Relaxed structures from a DFT study of the aqueous cleavage of the Si-O bond of Si(OH)3-OTi(OH)3 (a cluster model of a silicate of Ti) by water (helped by H3PO4); 3 further explicit waters

They can include metastable forms and fragments. Learned potentials proposed many of the starting structures.

The reactants' complex (17 H, 15 O, 1 P, 1 Si and 1 Ti atoms, singlet), relaxed in B3LYP-D4 in a continuum of water:
35
pbc="F F F"
O -0.578 2.524 -1.32
Ti 0.849 2.012 -0.217
O 2.277 3.085 -0.507
O 0.331 2.114 1.483
O 1.243 0.303 -0.661
Si 1.246 -1.269 -1.055
O 2.658 -1.994 -0.709
O 1.006 -1.302 -2.683
O 0.052 -2.068 -0.263
O -1.118 0.515 -3.204
O -2.942 1.81 -0.395
P -3.254 0.265 -0.409
O -2.036 -0.451 0.303
O -3.171 -0.263 -1.879
O -4.571 0.001 0.208
O 3.313 -1.665 1.929
O -1.008 0.104 2.611
O 0.583 -2.039 2.534
H -0.6 3.404 -1.732
H 2.579 3.782 0.099
H -0.165 1.411 1.99
H 2.971 -1.934 0.228
H 0.885 -2.156 -3.125
H -0.799 -1.58 -0.168
H -0.842 1.272 -2.64
H -0.381 -0.129 -3.144
H -2.042 2.094 -0.75
H -1.769 -0.174 1.241
H -2.336 0.003 -2.42
H 3.712 -0.794 2.091
H 3.93 -2.301 2.326
H -0.394 -0.679 2.719
H -1.529 0.18 3.425
H 0.355 -2.227 1.599
H 1.546 -1.855 2.494

The products' complex (17 H, 15 O, 1 P, 1 Si and 1 Ti atoms, singlet), relaxed in B3LYP-D4 in a continuum of water:
35
pbc="F F F"
O -1.831 -3.291 -0.19
Ti -0.65 -2.995 -1.578
O 1.09 -2.879 -0.874
O -0.752 -4.322 -2.793
O -1.029 -1.405 -2.266
Si -1.092 2.354 1.618
O 0.375 2.068 2.254
O -0.95 3.709 0.69
O -2.175 2.691 2.791
O -1.407 -1.462 1.818
O 0.069 0.735 -1.256
P 1.545 0.672 -0.912
O 2.245 -0.529 -1.679
O 2.324 1.892 -1.528
O 1.811 0.558 0.583
O -1.628 1.089 0.726
O 1.079 -1.702 1.507
O 1.391 4.189 -0.744
H -2.091 -4.188 0.079
H 1.712 -3.62 -0.979
H -0.959 -4.229 -3.738
H 0.988 1.527 1.685
H -1.715 4.011 0.177
H -2.386 2.015 3.453
H 1.407 -0.771 1.203
H -1.708 -2.105 1.131
H -0.627 -0.545 -1.918
H 1.878 -1.419 -1.428
H 1.977 2.797 -1.22
H -1.601 -0.568 1.45
H -1.046 0.893 -0.068
H 0.048 -1.596 1.694
H 1.136 -2.259 0.671
H 2.002 4.639 -0.14
H 0.568 4.049 -0.222

An intermediate (17 H, 15 O, 1 P, 1 Si and 1 Ti atoms, singlet), relaxed in B3LYP-D4 in a continuum of water:
35
pbc="F F F"
O -1.1 4.414 0.367
Ti -0.447 2.868 -0.298
O 0.543 3.117 -1.834
O -1.803 1.627 -0.618
O 0.572 1.978 0.841
Si 0.87 0.395 1.448
O 2.006 -0.056 0.334
O -0.692 -0.171 1.246
O 1.334 0.833 2.975
O 1.066 -1.875 -1.483
O 0.125 -3.322 0.348
P -1.442 -3.473 0.461
O -1.898 -2.425 1.547
O -2.051 -3.041 -0.927
O -1.88 -4.836 0.826
O -1.398 -0.719 -2.008
O 2.863 1.667 -1.544
O 1.221 -1.479 2.181
H -1.002 4.761 1.269
H 0.456 3.892 -2.412
H -2.743 1.86 -0.538
H 2.306 0.647 -0.304
H -1.266 0.407 0.699
H 1.278 1.786 3.138
H 0.268 -1.399 -1.809
H 1.507 -1.223 -0.886
H 0.502 -2.772 -0.463
H -1.431 -1.527 1.473
H -1.836 -2.123 -1.282
H -1.749 -0.616 -2.906
H -1.57 0.139 -1.545
H 3.569 2.251 -1.228
H 2.099 2.263 -1.725
H 0.897 -2.209 1.602
H 0.829 -1.639 3.055

An intermediate (17 H, 15 O, 1 P, 1 Si and 1 Ti atoms, singlet), relaxed in B3LYP-D4 in a continuum of water:
35
pbc="F F F"
O 2.565 -1.262 3.202
Ti 1.977 -0.215 1.847
O 2.359 -0.974 0.244
O 2.512 1.464 1.907
O 0.046 -0.142 1.73
Si -1.206 -1.174 0.864
O -1.616 0.012 -0.214
O -0.115 -2.32 0.402
O -2.111 -1.356 2.239
O -2.506 -2.308 0.051
O 1.428 0.851 -1.7
P 1.063 2.316 -1.158
O 0.934 3.233 -2.471
O -0.307 2.325 -0.538
O 2.227 2.761 -0.319
O -0.682 -0.441 -2.734
O -1.956 -2.909 -2.416
O -0.759 2.281 2.116
H 2.951 -0.935 4.032
H 2.174 -0.402 -0.541
H 2.442 2.031 1.06
H -1.11 0.866 -0.227
H 0.807 -2.033 0.252
H -1.758 -0.916 3.025
H -3.43 -2.014 0.1
H -2.315 -2.57 -0.915
H 0.679 0.378 -2.169
H 1.768 3.362 -2.953
H -0.559 2.518 1.174
H -1.194 -0.257 -1.908
H -1.115 0.077 -3.431
H -1.369 -3.679 -2.473
H -1.411 -2.141 -2.703
H -0.29 0.796 1.972
H -0.122 2.779 2.65
